Relaxed surfaces of NiMgO2 (I41/amd)

Miller indices refer to the conventional cell with roughly a = 4.2 Å, c = 8.4 Å. A slab's termination, or an adsorbate's site, needn't be the most stable one. Unless it was free, the lattice is the bulk crystal's, which may come from another functional.

A (001) slab with CO added as an adsorbate (1 C, 8 Mg, 8 Ni and 17 O atoms), relaxed in RPBE with the first 16 atoms held:
34
Lattice="6.0398 0 0 0 6.0402 0 0 0 20.7136" pbc="T T F"
O 3.017 0.005 5.901
O 6.038 0.005 5.91
Mg 4.527 1.514 5.937
O 3.018 3.025 5.91
O 6.037 3.025 5.901
Mg 1.507 4.534 5.937
Ni 1.502 1.509 5.965
Ni 4.522 4.529 5.965
Ni -0.001 0.007 8.031
Mg 3.02 0.007 8.025
O 1.515 1.523 8.04
Mg 0 3.027 8.025
Ni 3.019 3.027 8.031
O 4.534 4.543 8.04
O 4.531 1.516 8.055
O 1.511 4.536 8.055
O 6.036 0.013 10.148
O 3.019 3.029 10.147
O 3.013 0.003 10.155
Mg 1.499 1.53 10.184
Ni 4.531 1.521 10.183
O 0 3.031 10.248
Ni 1.511 4.541 10.172
Mg 4.539 4.53 10.184
Mg 0.001 0.007 12.242
Ni 3.02 0.013 12.223
Mg 3.013 3.033 12.242
O 1.554 1.473 12.289
O 4.494 1.487 12.272
O 1.542 4.575 12.265
O 4.481 4.586 12.289
Ni 6.033 3.026 12.458
C 0.004 3.038 14.293
O 0.01 3.045 15.445

A (001) slab with CO added as an adsorbate (1 C, 8 Mg, 8 Ni and 17 O atoms), relaxed in RPBE with the first 16 atoms held:
34
Lattice="6.0398 0 0 0 6.0402 0 0 0 20.7136" pbc="T T F"
O 3.017 0.005 5.901
O 6.038 0.005 5.91
Mg 4.527 1.514 5.937
O 3.018 3.025 5.91
O 6.037 3.025 5.901
Mg 1.507 4.534 5.937
Ni 1.502 1.509 5.965
Ni 4.522 4.529 5.965
Ni -0.001 0.007 8.031
Mg 3.02 0.007 8.025
O 1.515 1.523 8.04
Mg 0 3.027 8.025
Ni 3.019 3.027 8.031
O 4.534 4.543 8.04
O 4.531 1.516 8.055
O 1.511 4.536 8.055
O 0 0.011 10.149
O 3.015 0.004 10.168
Mg 1.517 1.526 10.188
Ni 4.53 1.521 10.181
O 3.02 3.031 10.17
O 6.035 3.024 10.168
Ni 1.513 4.538 10.181
Mg 4.525 4.534 10.188
Ni 3.031 0.021 12.236
Ni 0.011 3.04 12.236
Mg 0.006 0.015 12.258
O 1.507 1.516 12.307
O 4.539 1.518 12.296
Mg 3.025 3.034 12.338
O 1.508 4.549 12.296
O 4.544 4.553 12.307
C 3.067 3.053 14.886
O 3.115 3.075 16.024

A (001) slab (8 Mg, 8 Ni and 16 O atoms), relaxed in RPBE with the first 16 atoms held:
32
Lattice="6.0398 0 0 0 6.0402 0 0 0 20.7136" pbc="T T F"
O 3.017 0.005 5.901
O 6.038 0.005 5.91
Mg 4.527 1.514 5.937
O 3.018 3.025 5.91
O 6.037 3.025 5.901
Mg 1.507 4.534 5.937
Ni 1.502 1.509 5.965
Ni 4.522 4.529 5.965
Ni -0.001 0.007 8.031
Mg 3.02 0.007 8.025
O 1.515 1.523 8.04
Mg 0 3.027 8.025
Ni 3.019 3.027 8.031
O 4.534 4.543 8.04
O 4.531 1.516 8.055
O 1.511 4.536 8.055
O 3.015 0.004 10.173
O 6.039 0.011 10.16
Mg 1.51 1.52 10.19
Ni 4.53 1.519 10.184
O 3.019 3.031 10.16
O 6.035 3.024 10.173
Ni 1.51 4.539 10.184
Mg 4.53 4.54 10.19
Ni 3.029 0.019 12.248
Ni 0.008 3.039 12.249
Mg 0.004 0.013 12.279
O 1.514 1.524 12.312
O 4.533 1.523 12.304
Mg 3.023 3.034 12.279
O 1.513 4.543 12.304
O 4.534 4.544 12.312
